Relaxed structures: Fm-3m Au(111) on Fm-3m Cs2TeCl6(111)

19 cells of Au(111) on 3 of Cs2TeCl6(111), with [5-3-2] along [1-21]; the film is strained by +0.3% and +0.3% in the plane and −0.5% along its normal. The learned potential PET-MAD placed the film on the substrate, for up to three pairs of terminations. DFT then relaxed up to 6 Å on each side of the interface, with the rest of the substrate held and the rest of the film rigid, and the same atoms of each slab alone.

The interface (Au95Cl72Cs24Te12), relaxed in r2SCAN+rVV10:
203
Lattice="0 12.7163 0 -11.0127 -6.3582 0 0 0 48" pbc="T T F"
Cl -9.19 -5.298 7.167
Cs -11.008 -2.118 7.24
Cl -7.343 -2.104 7.16
Cl -9.165 1.053 7.171
Cl -5.519 1.06 7.167
Cl -1.824 1.053 7.171
Cs -7.337 4.24 7.24
Cl -3.672 4.254 7.16
Cl -5.495 7.411 7.171
Cl -1.848 7.418 7.167
Cs -3.666 10.598 7.24
Cl -0.001 10.613 7.16
Te -11.009 -6.357 8.602
Te -7.338 0.001 8.602
Te -3.667 6.359 8.602
Cl -9.138 -1.036 10.111
Cl -5.542 -1.036 10.111
Cl -1.797 -1.036 10.111
Cl -7.341 2.074 10.111
Cl 0.001 2.074 10.111
Cl -9.213 5.323 10.111
Cl -5.468 5.322 10.111
Cl -1.871 5.323 10.111
Cl -3.67 8.432 10.111
Cs -7.337 -4.233 10.181
Cs -11.008 2.125 10.181
Cs -3.666 2.125 10.181
Cl -9.145 -3.198 13.191
Cl -5.539 -3.198 13.191
Cs -7.342 0 13.165
Cl -3.671 0.037 13.191
Cs 0 0 13.165
Cl -9.209 3.161 13.191
Cl -5.474 3.161 13.191
Cl -1.868 3.161 13.191
Cl -7.342 6.395 13.191
Cs -3.671 6.358 13.165
Cl 0 6.395 13.191
Cl -1.803 9.519 13.191
Te -7.342 -4.239 14.664
Te -3.671 2.119 14.664
Te 0 8.477 14.664
Cl -9.145 -5.28 16.136
Cl -7.342 -2.157 16.136
Cl -9.209 1.078 16.136
Cl -5.474 1.078 16.136
Cl -1.868 1.078 16.136
Cl -3.671 4.202 16.136
Cl -5.539 7.436 16.136
Cl -1.803 7.437 16.136
Cl 0 10.56 16.136
Cs -3.671 -2.119 16.162
Cs -7.342 4.239 16.162
Cs 0 4.239 16.162
Cs -7.342 -4.239 19.16
Cl -9.209 -1.078 19.186
Cl -5.474 -1.078 19.186
Cl -1.868 -1.078 19.186
Cs -3.671 2.119 19.16
Cl -7.342 2.157 19.186
Cl 0 2.157 19.186
Cl -9.145 5.28 19.186
Cl -5.539 5.28 19.186
Cl -1.803 5.28 19.186
Cl -3.671 8.515 19.186
Cs 0 8.477 19.16
Te -3.671 -2.119 20.658
Te -7.342 4.239 20.658
Te 0 4.239 20.658
Cl -9.209 -3.16 22.131
Cl -5.474 -3.16 22.131
Cl -3.671 -0.037 22.131
Cl -9.145 3.198 22.131
Cl -5.539 3.198 22.131
Cl -1.803 3.198 22.131
Cl -7.342 6.321 22.131
Cl 0 6.321 22.131
Cl -1.868 9.556 22.131
Cs -7.342 0 22.157
Cs 0 0 22.157
Cs -3.671 6.358 22.157
Cl -7.349 -2.071 25.187
Cl -9.133 1.027 25.169
Cl -5.558 1.03 25.184
Cl -1.796 1.026 25.181
Cs -7.345 4.236 25.156
Cs -0.002 4.233 25.155
Cl -3.671 4.286 25.189
Cl -9.229 7.385 25.189
Cl -5.459 7.384 25.195
Cl -1.886 7.387 25.176
Cs -3.676 10.591 25.156
Cl -0.004 10.647 25.17
Te -7.35 0 26.701
Te -3.665 6.351 26.709
Te -0.009 12.707 26.702
Cs 0 8.476 27.939
Cs -7.349 -4.243 27.97
Cs -3.677 2.109 27.97
Cl -7.359 2.109 28.142
Cl -0.012 2.093 28.148
Cl -1.832 11.644 28.142
Cl -5.532 -1.053 28.152
Cl -9.178 -1.042 28.151
Cl -9.204 5.291 28.156
Cl -5.481 5.3 28.158
Cl -1.833 5.307 28.157
Cl -3.658 8.453 28.165
Au -10.598 -2.955 31.286
Au -7.707 -2.619 31.322
Au -4.812 -2.289 31.288
Au -9.445 -0.272 31.279
Au -6.548 0.058 31.304
Au -3.651 0.39 31.32
Au -0.752 0.731 31.301
Au -8.288 2.403 31.281
Au -5.388 2.733 31.316
Au -2.486 3.068 31.327
Au -10.029 4.743 31.285
Au -7.129 5.079 31.291
Au -4.233 5.408 31.297
Au -1.329 5.743 31.275
Au -8.864 7.422 31.317
Au -5.969 7.754 31.325
Au -3.069 8.086 31.277
Au -1.912 10.767 31.278
Au -0.174 8.424 31.355
Au -9.082 -3.613 33.676
Au -6.174 -3.279 33.677
Au -10.82 -1.271 33.654
Au -7.923 -0.936 33.665
Au -5.022 -0.61 33.67
Au -2.121 -0.273 33.668
Au -9.648 1.398 33.672
Au -6.761 1.738 33.667
Au -3.862 2.072 33.682
Au -0.956 2.408 33.673
Au -8.498 4.076 33.659
Au -5.602 4.419 33.669
Au -2.702 4.754 33.665
Au -10.238 6.419 33.664
Au -7.339 6.751 33.677
Au -4.435 7.093 33.664
Au -1.553 7.421 33.667
Au -3.277 9.77 33.655
Au -0.385 10.114 33.67
Au -10.437 -4.62 36.003
Au -7.539 -4.286 36.003
Au -9.277 -1.943 36.003
Au -6.38 -1.609 36.003
Au -3.481 -1.274 36.003
Au -8.118 0.734 36.003
Au -5.22 1.069 36.003
Au -2.322 1.403 36.003
Au -9.857 3.076 36.003
Au -6.959 3.411 36.003
Au -4.061 3.746 36.003
Au -1.163 4.08 36.003
Au -8.698 5.753 36.003
Au -5.8 6.088 36.003
Au -2.902 6.423 36.003
Au -0.004 6.757 36.003
Au -4.641 8.765 36.003
Au -1.743 9.1 36.003
Au -0.583 11.777 36.003
Au -10.63 -2.952 38.361
Au -7.732 -2.617 38.361
Au -4.833 -2.282 38.361
Au -9.47 -0.275 38.361
Au -6.572 0.06 38.361
Au -3.674 0.395 38.361
Au -0.776 0.729 38.361
Au -8.311 2.402 38.361
Au -5.413 2.737 38.361
Au -2.515 3.072 38.361
Au -10.05 4.745 38.361
Au -7.152 5.08 38.361
Au -4.254 5.414 38.361
Au -1.356 5.749 38.361
Au -8.891 7.422 38.361
Au -5.993 7.757 38.361
Au -3.095 8.091 38.361
Au -0.197 8.426 38.361
Au -1.935 10.768 38.361
Au -9.082 -3.62 40.775
Au -6.184 -3.286 40.775
Au -10.821 -1.278 40.775
Au -7.923 -0.943 40.775
Au -5.025 -0.609 40.775
Au -2.127 -0.274 40.775
Au -9.662 1.399 40.775
Au -6.764 1.734 40.775
Au -3.866 2.069 40.775
Au -0.968 2.403 40.775
Au -8.503 4.076 40.775
Au -5.605 4.411 40.775
Au -2.707 4.746 40.775
Au -10.242 6.419 40.775
Au -7.344 6.753 40.775
Au -4.446 7.088 40.775
Au -1.548 7.423 40.775
Au -3.286 9.765 40.775
Au -0.388 10.1 40.775

The strained slab of Fm-3m Au(111) alone (Au95), relaxed in r2SCAN+rVV10:
95
Lattice="0 12.7163 0 -11.0127 -6.3582 0 0 0 23.04" pbc="T T F"
Au -10.607 -2.954 6.832
Au -7.708 -2.62 6.832
Au -4.81 -2.285 6.832
Au -9.447 -0.277 6.832
Au -6.549 0.057 6.832
Au -3.651 0.392 6.832
Au -0.753 0.727 6.832
Au -8.288 2.4 6.832
Au -5.39 2.735 6.832
Au -2.491 3.069 6.832
Au -10.027 4.742 6.832
Au -7.129 5.077 6.832
Au -4.23 5.411 6.832
Au -1.333 5.747 6.832
Au -8.868 7.42 6.832
Au -5.969 7.753 6.832
Au -3.072 8.089 6.832
Au -0.173 8.424 6.832
Au -1.912 10.766 6.832
Au -9.074 -3.622 9.197
Au -6.176 -3.288 9.196
Au -10.812 -1.279 9.196
Au -7.915 -0.945 9.196
Au -5.016 -0.611 9.196
Au -2.118 -0.275 9.196
Au -9.653 1.398 9.196
Au -6.755 1.732 9.196
Au -3.857 2.066 9.196
Au -0.959 2.402 9.196
Au -8.494 4.074 9.197
Au -5.596 4.409 9.196
Au -2.698 4.744 9.196
Au -10.233 6.417 9.196
Au -7.335 6.752 9.196
Au -4.436 7.086 9.197
Au -1.539 7.421 9.196
Au -3.277 9.763 9.196
Au -0.38 10.098 9.196
Au -10.427 -4.63 11.527
Au -7.529 -4.295 11.527
Au -9.268 -1.953 11.527
Au -6.37 -1.618 11.527
Au -3.472 -1.283 11.527
Au -11.007 0.39 11.527
Au -8.109 0.724 11.527
Au -5.211 1.059 11.527
Au -2.313 1.394 11.527
Au -9.848 3.067 11.527
Au -6.95 3.402 11.527
Au -4.051 3.736 11.527
Au -1.153 4.071 11.527
Au -8.688 5.744 11.527
Au -5.79 6.079 11.527
Au -2.892 6.413 11.527
Au -4.631 8.756 11.527
Au -1.733 9.09 11.527
Au -0.574 11.768 11.527
Au -10.62 -2.961 13.885
Au -7.722 -2.627 13.885
Au -4.824 -2.292 13.885
Au -9.461 -0.284 13.885
Au -6.563 0.051 13.885
Au -3.665 0.385 13.885
Au -0.767 0.72 13.885
Au -8.302 2.393 13.885
Au -5.404 2.728 13.885
Au -2.506 3.062 13.885
Au -10.04 4.735 13.885
Au -7.142 5.07 13.885
Au -4.244 5.405 13.885
Au -1.346 5.739 13.885
Au -8.881 7.413 13.885
Au -5.983 7.747 13.885
Au -3.085 8.082 13.885
Au -0.187 8.416 13.885
Au -1.926 10.759 13.885
Au -9.073 -3.63 16.299
Au -6.175 -3.295 16.299
Au -10.812 -1.287 16.299
Au -7.914 -0.953 16.299
Au -5.016 -0.618 16.299
Au -2.118 -0.283 16.299
Au -9.653 1.39 16.299
Au -6.755 1.724 16.299
Au -3.857 2.059 16.299
Au -0.958 2.394 16.299
Au -8.493 4.067 16.299
Au -5.595 4.401 16.299
Au -2.697 4.736 16.299
Au -10.232 6.409 16.299
Au -7.334 6.744 16.299
Au -4.436 7.079 16.299
Au -1.538 7.413 16.299
Au -3.277 9.756 16.299
Au -0.379 10.09 16.299
